Relaxed structures: C2/m TiO(001) on Fm-3m Cu(100)

3 cells of TiO(001) on 9 of Cu(100), with [130] along [011]; the film is strained by +3.3% and −3.5% in the plane and −0.1% along its normal. The learned potential PET-MAD placed the film on the substrate, for up to three pairs of terminations. DFT then relaxed up to 6 Å on each side of the interface, with the rest of the substrate held and the rest of the film rigid, and the same atoms of each slab alone.

The interface (63 Cu, 45 O and 45 Ti atoms), relaxed in r2SCAN+rVV10:
153
Lattice="-7.5718 0 0 -2.5239 -7.5718 0 0 0 43.2" pbc="T T F"
Cu -7.572 -5.049 7.542
Cu -5.048 -5.049 7.542
Cu -2.524 -5.049 7.542
Cu -7.572 -2.525 7.542
Cu -5.048 -2.525 7.542
Cu -2.524 -2.525 7.542
Cu -5.048 -0.001 7.542
Cu -2.524 -0.001 7.542
Cu 0 -0.001 7.542
Cu -8.834 -6.311 9.26
Cu -6.311 -6.311 9.26
Cu -3.787 -6.311 9.26
Cu -6.311 -3.787 9.26
Cu -3.787 -3.787 9.26
Cu -1.263 -3.787 9.26
Cu -6.311 -1.263 9.26
Cu -3.787 -1.263 9.26
Cu -1.263 -1.263 9.26
Cu -7.571 -7.571 11.037
Cu -5.047 -7.571 11.037
Cu -2.523 -7.571 11.037
Cu -7.571 -5.047 11.037
Cu -5.047 -5.047 11.037
Cu -2.523 -5.047 11.037
Cu -7.571 -2.523 11.037
Cu -5.047 -2.523 11.037
Cu -2.523 -2.523 11.037
Cu -8.834 -6.31 12.791
Cu -6.31 -6.31 12.791
Cu -3.786 -6.31 12.791
Cu -6.31 -3.786 12.791
Cu -3.786 -3.786 12.791
Cu -1.262 -3.786 12.791
Cu -6.31 -1.262 12.791
Cu -3.786 -1.262 12.791
Cu -1.262 -1.262 12.791
Cu -5.045 -7.568 14.566
Cu -2.53 -7.558 14.58
Cu -7.551 -5.051 14.571
Cu -5.026 -5.052 14.577
Cu -2.532 -5.048 14.57
Cu -7.592 -2.517 14.567
Cu -5.04 -2.524 14.571
Cu -2.546 -2.52 14.579
Cu -5.043 -0.004 14.569
Cu -8.811 -6.295 16.331
Cu -6.242 -6.337 16.331
Cu -6.293 -3.782 16.32
Cu -1.284 -3.79 16.317
Cu -6.335 -1.26 16.315
Cu -1.334 -1.224 16.345
Cu -3.736 -6.299 16.429
Cu -3.787 -3.785 16.39
Cu -3.815 -1.275 16.402
Cu -7.709 -2.509 17.967
Cu -7.603 -7.539 18.054
Cu -7.405 -5.074 18.063
Cu -2.39 -5.005 18.136
Cu -5.174 -2.543 18.145
Cu -5.047 -7.565 18.179
Cu -4.978 -5.034 18.18
Cu -7.52 -0.054 18.176
Cu -2.652 -2.53 18.253
Ti -3.428 -6.232 20.179
O -1.737 -4.95 20.236
Ti -7.587 -3.668 20.187
O -5.859 -2.447 20.234
Ti -4.19 -1.167 20.18
O -5.057 -7.504 20.253
Ti -6.126 -5.907 20.975
Ti -2.746 -3.393 21.017
Ti -6.945 -0.88 20.958
O -7.724 -7.302 21.175
O -4.36 -4.77 21.192
O -0.991 -2.246 21.194
Ti -8.724 -5.773 22.009
Ti -5.353 -3.252 22.036
Ti -1.978 -0.73 22.05
O -5.545 -6.755 22.866
O -2.17 -4.241 22.887
O -6.378 -1.705 22.867
Ti -3.733 -5.697 22.969
Ti -7.93 -3.171 22.963
Ti -4.565 -0.643 22.96
Ti -6.534 -5.291 23.833
Ti -3.165 -2.768 23.837
Ti -7.364 -0.239 23.829
O -8.153 -6.627 23.866
O -4.791 -4.107 23.878
O -1.416 -1.584 23.879
O -3.305 -6.327 24.801
O -7.516 -3.803 24.799
O -4.152 -1.278 24.797
O -6.006 -6.066 25.712
O -2.64 -3.542 25.712
O -6.847 -1.018 25.712
Ti -7.665 -7.342 25.773
Ti -4.3 -4.818 25.773
Ti -0.935 -2.295 25.773
Ti -2.863 -7.043 26.598
Ti -7.069 -4.519 26.598
Ti -3.704 -1.995 26.598
O -8.681 -5.846 26.688
O -5.316 -3.322 26.688
O -1.95 -0.798 26.688
Ti -5.473 -6.866 27.57
Ti -2.107 -4.342 27.57
Ti -6.314 -1.818 27.57
O -6.466 -5.359 28.449
O -3.101 -2.835 28.449
O -7.307 -0.311 28.449
Ti -8.072 -6.689 28.53
Ti -4.706 -4.165 28.53
Ti -1.341 -1.641 28.53
Ti -3.279 -6.396 29.369
O -9.138 -5.152 29.424
Ti -7.486 -3.872 29.369
O -5.773 -2.628 29.424
Ti -4.12 -1.348 29.369
O -2.407 -0.104 29.424
O -7.624 -7.422 30.346
O -4.259 -4.898 30.346
O -0.893 -2.374 30.346
O -2.78 -7.133 31.26
Ti -8.633 -5.925 31.278
O -6.987 -4.609 31.26
Ti -5.268 -3.401 31.278
O -3.621 -2.085 31.26
Ti -1.903 -0.877 31.278
O -5.432 -6.943 32.224
Ti -3.825 -5.56 32.166
O -2.066 -4.419 32.224
Ti -8.032 -3.036 32.166
O -6.273 -1.895 32.224
Ti -4.667 -0.512 32.166
Ti -6.433 -5.437 33.103
Ti -3.068 -2.913 33.103
Ti -7.274 -0.389 33.103
O -3.242 -6.425 34.01
O -7.449 -3.901 34.01
O -4.084 -1.377 34.01
Ti -9.034 -5.297 34.14
Ti -5.669 -2.773 34.14
Ti -2.304 -0.249 34.14
O -5.878 -6.274 34.885
O -2.513 -3.75 34.885
O -6.72 -1.226 34.885
Ti -7.642 -7.441 35.001
Ti -4.277 -4.917 35.001
Ti -0.911 -2.393 35.001
O -8.58 -6.072 35.73
O -5.215 -3.549 35.73
O -1.849 -1.025 35.73

The strained slab of C2/m TiO(001) alone (45 O and 45 Ti atoms), relaxed in r2SCAN+rVV10:
90
Lattice="-7.5718 0 0 -2.5239 -7.5718 0 0 0 28.8" pbc="T T F"
O -5.094 -7.409 6.59
O -1.728 -4.885 6.59
O -5.935 -2.362 6.59
Ti -3.372 -6.204 6.76
Ti -7.578 -3.68 6.76
Ti -4.213 -1.156 6.76
O -7.736 -7.241 7.577
Ti -6.064 -5.972 7.601
O -4.371 -4.718 7.577
Ti -2.699 -3.448 7.601
O -1.006 -2.194 7.577
Ti -6.905 -0.924 7.601
Ti -8.717 -5.732 8.473
Ti -5.351 -3.208 8.473
Ti -1.986 -0.684 8.473
O -5.533 -6.759 9.443
Ti -3.74 -5.671 9.391
O -2.168 -4.235 9.443
Ti -7.946 -3.147 9.391
O -6.374 -1.711 9.443
Ti -4.581 -0.623 9.391
O -8.162 -6.608 10.319
Ti -6.549 -5.247 10.334
O -4.797 -4.084 10.319
Ti -3.184 -2.723 10.334
O -1.432 -1.56 10.319
Ti -7.39 -0.2 10.334
O -3.323 -6.287 11.274
O -7.529 -3.763 11.274
O -4.164 -1.239 11.274
Ti -7.681 -7.315 12.247
O -6.022 -6.039 12.186
Ti -4.316 -4.791 12.247
O -2.656 -3.515 12.186
Ti -0.951 -2.267 12.247
O -6.863 -0.991 12.186
Ti -2.879 -7.015 13.073
Ti -7.085 -4.491 13.073
Ti -3.72 -1.967 13.073
O -8.697 -5.819 13.163
O -5.332 -3.295 13.163
O -1.966 -0.771 13.163
Ti -5.489 -6.839 14.044
Ti -2.123 -4.315 14.044
Ti -6.33 -1.791 14.044
O -6.482 -5.332 14.924
O -3.117 -2.808 14.924
O -7.323 -0.284 14.924
Ti -8.088 -6.662 15.004
Ti -4.722 -4.138 15.004
Ti -1.357 -1.614 15.004
Ti -3.295 -6.369 15.843
Ti -7.502 -3.845 15.843
Ti -4.136 -1.321 15.843
O -9.154 -5.124 15.898
O -5.789 -2.6 15.898
O -2.423 -0.076 15.898
O -7.64 -7.395 16.82
O -4.275 -4.871 16.82
O -0.91 -2.347 16.82
O -2.796 -7.106 17.735
O -7.003 -4.582 17.735
O -3.637 -2.058 17.735
Ti -8.649 -5.897 17.753
Ti -5.284 -3.374 17.753
Ti -1.919 -0.85 17.753
Ti -3.841 -5.533 18.641
Ti -8.048 -3.009 18.641
Ti -4.683 -0.485 18.641
O -5.448 -6.916 18.698
O -2.082 -4.392 18.698
O -6.289 -1.868 18.698
Ti -6.449 -5.41 19.577
Ti -3.084 -2.886 19.577
Ti -7.29 -0.362 19.577
O -3.258 -6.397 20.484
O -7.465 -3.873 20.484
O -4.1 -1.349 20.484
Ti -9.05 -5.269 20.614
Ti -5.685 -2.745 20.614
Ti -2.32 -0.221 20.614
O -5.894 -6.246 21.36
O -2.529 -3.722 21.36
O -6.736 -1.199 21.36
Ti -7.658 -7.413 21.475
Ti -4.293 -4.889 21.475
Ti -0.927 -2.366 21.475
O -8.596 -6.045 22.205
O -5.23 -3.521 22.205
O -1.865 -0.997 22.205

The interface (63 Cu, 45 O and 45 Ti atoms), relaxed in r2SCAN+rVV10:
153
Lattice="-7.5718 0 0 -2.5239 -7.5718 0 0 0 40.96" pbc="T T F"
Cu -7.572 -5.049 6.55
Cu -5.048 -5.049 6.55
Cu -2.524 -5.049 6.55
Cu -7.572 -2.525 6.55
Cu -5.048 -2.525 6.55
Cu -2.524 -2.525 6.55
Cu -5.048 -0.001 6.55
Cu -2.524 -0.001 6.55
Cu 0 -0.001 6.55
Cu -8.834 -6.311 8.268
Cu -6.311 -6.311 8.268
Cu -3.787 -6.311 8.268
Cu -6.311 -3.787 8.268
Cu -3.787 -3.787 8.268
Cu -1.263 -3.787 8.268
Cu -6.311 -1.263 8.268
Cu -3.787 -1.263 8.268
Cu -1.263 -1.263 8.268
Cu -7.571 -7.571 10.046
Cu -5.047 -7.571 10.046
Cu -2.523 -7.571 10.046
Cu -7.571 -5.047 10.046
Cu -5.047 -5.047 10.046
Cu -2.523 -5.047 10.046
Cu -7.571 -2.523 10.046
Cu -5.047 -2.523 10.046
Cu -2.523 -2.523 10.046
Cu -8.834 -6.31 11.8
Cu -6.31 -6.31 11.8
Cu -3.786 -6.31 11.8
Cu -6.31 -3.786 11.8
Cu -3.786 -3.786 11.8
Cu -1.262 -3.786 11.8
Cu -6.31 -1.262 11.8
Cu -3.786 -1.262 11.8
Cu -1.262 -1.262 11.8
Cu -7.564 -7.567 13.582
Cu -5.058 -7.566 13.584
Cu -2.522 -7.564 13.585
Cu -7.578 -5.041 13.581
Cu -5.056 -5.043 13.593
Cu -2.534 -5.048 13.576
Cu -7.563 -2.519 13.578
Cu -5.051 -2.51 13.577
Cu -2.528 -2.506 13.593
Cu -1.279 -3.774 15.34
Cu -8.831 -6.311 15.373
Cu -6.349 -6.29 15.395
Cu -3.815 -6.304 15.363
Cu -6.305 -3.775 15.375
Cu -3.812 -3.753 15.367
Cu -6.28 -1.242 15.375
Cu -3.788 -1.242 15.403
Cu -1.234 -1.247 15.368
Cu -2.588 -5.053 17.046
Cu -5.053 -7.539 17.09
Cu -7.675 -4.994 17.127
Cu -5.073 -5.013 17.133
Cu -7.512 -2.538 17.086
Cu -2.491 -2.526 17.104
Cu -7.573 -0.01 17.127
Cu -7.512 -7.535 17.238
Cu -5.037 -2.47 17.174
O -8.906 -7.52 18.877
O -5.526 -4.979 19.011
O -2.206 -2.478 19.01
Ti -2.302 -6.039 19.493
Ti -6.543 -3.51 19.498
Ti -3.202 -1 19.508
O -4.063 -7.314 19.748
O -8.243 -4.795 19.725
O -4.908 -2.258 19.693
Ti -5.962 -0.701 20.545
Ti -5.095 -5.782 20.587
Ti -1.728 -3.259 20.578
O -6.656 -7.22 20.677
O -3.267 -4.715 20.687
O -7.488 -2.172 20.674
Ti -7.658 -5.691 21.547
Ti -4.292 -3.163 21.536
Ti -0.93 -0.638 21.534
O -4.454 -6.691 22.392
O -8.657 -4.163 22.388
O -5.303 -1.634 22.359
Ti -3.478 -0.592 22.448
Ti -2.626 -5.64 22.456
Ti -6.832 -3.107 22.451
O -7.065 -6.568 23.37
Ti -5.449 -5.21 23.367
O -3.698 -4.04 23.364
Ti -2.086 -2.686 23.366
O -7.905 -1.517 23.367
Ti -6.294 -0.163 23.362
O -2.222 -6.256 24.293
O -6.429 -3.732 24.293
O -3.063 -1.208 24.293
O -4.915 -6.006 25.214
O -1.55 -3.482 25.214
O -5.756 -0.958 25.214
Ti -6.574 -7.282 25.275
Ti -3.209 -4.758 25.275
Ti -7.416 -2.234 25.275
Ti -9.344 -6.982 26.101
Ti -5.979 -4.458 26.101
Ti -2.614 -1.934 26.101
O -7.59 -5.785 26.19
O -4.225 -3.261 26.19
O -0.86 -0.738 26.19
Ti -4.382 -6.805 27.072
Ti -8.588 -4.281 27.072
Ti -5.223 -1.758 27.072
Ti -6.981 -6.628 28.032
O -5.375 -5.298 27.951
Ti -3.616 -4.104 28.032
O -2.01 -2.775 27.951
Ti -7.822 -1.58 28.032
O -6.216 -0.251 27.951
Ti -2.188 -6.336 28.871
O -8.047 -5.091 28.926
Ti -6.395 -3.812 28.871
O -4.682 -2.567 28.926
Ti -3.03 -1.288 28.871
O -1.317 -0.043 28.926
O -6.543 -7.358 29.843
O -3.177 -4.834 29.843
O -7.384 -2.31 29.843
O -9.259 -7.075 30.757
Ti -7.545 -5.864 30.773
O -5.894 -4.551 30.757
Ti -4.18 -3.34 30.773
O -2.528 -2.028 30.757
Ti -0.815 -0.816 30.773
O -4.362 -6.851 31.66
Ti -2.724 -5.521 31.697
O -8.568 -4.327 31.66
Ti -6.931 -2.997 31.697
O -5.203 -1.803 31.66
Ti -3.566 -0.473 31.697
Ti -5.381 -5.359 32.65
Ti -2.016 -2.835 32.65
Ti -6.223 -0.311 32.65
Ti -8.063 -5.106 33.474
Ti -4.698 -2.582 33.474
Ti -1.333 -0.058 33.474
O -2.155 -6.382 33.569
O -6.362 -3.858 33.569
O -2.996 -1.334 33.569
Ti -6.529 -7.432 34.342
Ti -3.164 -4.908 34.342
Ti -7.371 -2.384 34.342
O -4.841 -6.182 34.517
O -1.476 -3.658 34.517
O -5.683 -1.134 34.517

The strained slab of C2/m TiO(001) alone (45 O and 45 Ti atoms), relaxed in r2SCAN+rVV10:
90
Lattice="-7.5718 0 0 -2.5239 -7.5718 0 0 0 28.8" pbc="T T F"
O -8.99 -7.344 6.652
O -5.625 -4.82 6.653
O -2.261 -2.297 6.653
Ti -2.39 -5.949 7.273
Ti -6.597 -3.425 7.273
Ti -3.231 -0.9 7.273
O -4.133 -7.165 7.417
O -8.34 -4.641 7.417
O -4.975 -2.117 7.418
Ti -5.174 -5.622 8.22
Ti -1.809 -3.098 8.221
Ti -6.016 -0.573 8.221
O -6.72 -7.08 8.373
O -3.354 -4.556 8.373
O -7.561 -2.031 8.373
Ti -7.734 -5.532 9.213
Ti -4.368 -3.008 9.213
Ti -1.003 -0.484 9.213
O -4.527 -6.544 10.069
Ti -2.695 -5.505 10.126
O -8.734 -4.02 10.069
Ti -6.901 -2.981 10.126
O -5.369 -1.496 10.07
Ti -3.536 -0.457 10.126
O -7.128 -6.437 11.053
Ti -5.516 -5.08 11.068
O -3.762 -3.913 11.053
Ti -2.151 -2.557 11.068
O -7.969 -1.389 11.053
Ti -6.358 -0.033 11.068
O -2.287 -6.128 11.98
O -6.494 -3.604 11.98
O -3.128 -1.08 11.98
O -4.98 -5.878 12.901
O -1.615 -3.354 12.901
O -5.821 -0.83 12.901
Ti -6.639 -7.154 12.962
Ti -3.274 -4.63 12.962
Ti -7.481 -2.106 12.962
Ti -9.409 -6.854 13.788
Ti -6.044 -4.33 13.788
Ti -2.678 -1.806 13.788
O -7.655 -5.657 13.878
O -4.29 -3.133 13.878
O -0.925 -0.609 13.878
Ti -4.447 -6.677 14.759
Ti -8.653 -4.153 14.759
Ti -5.288 -1.629 14.759
O -5.44 -5.17 15.639
O -2.075 -2.646 15.639
O -6.281 -0.122 15.639
Ti -7.046 -6.5 15.719
Ti -3.68 -3.976 15.719
Ti -7.887 -1.452 15.719
O -3.905 -7.487 16.613
Ti -2.253 -6.208 16.558
O -8.112 -4.963 16.613
Ti -6.46 -3.684 16.558
O -4.747 -2.439 16.613
Ti -3.095 -1.16 16.558
O -6.608 -7.23 17.531
O -3.242 -4.706 17.531
O -7.449 -2.182 17.531
O -9.324 -6.947 18.445
O -5.958 -4.423 18.445
O -2.593 -1.899 18.445
Ti -7.61 -5.736 18.461
Ti -4.245 -3.212 18.461
Ti -0.879 -0.688 18.461
O -4.426 -6.723 19.348
O -8.633 -4.199 19.348
O -5.268 -1.675 19.348
Ti -2.789 -5.392 19.385
Ti -6.996 -2.868 19.385
Ti -3.631 -0.345 19.385
Ti -5.446 -5.231 20.337
Ti -2.081 -2.707 20.337
Ti -6.287 -0.183 20.337
Ti -3.922 -7.501 21.162
Ti -8.128 -4.978 21.162
Ti -4.763 -2.454 21.162
O -2.22 -6.254 21.257
O -6.427 -3.73 21.257
O -3.061 -1.206 21.257
Ti -6.594 -7.303 22.029
Ti -3.229 -4.779 22.029
Ti -7.436 -2.255 22.029
O -4.906 -6.054 22.204
O -1.541 -3.53 22.204
O -5.748 -1.006 22.204
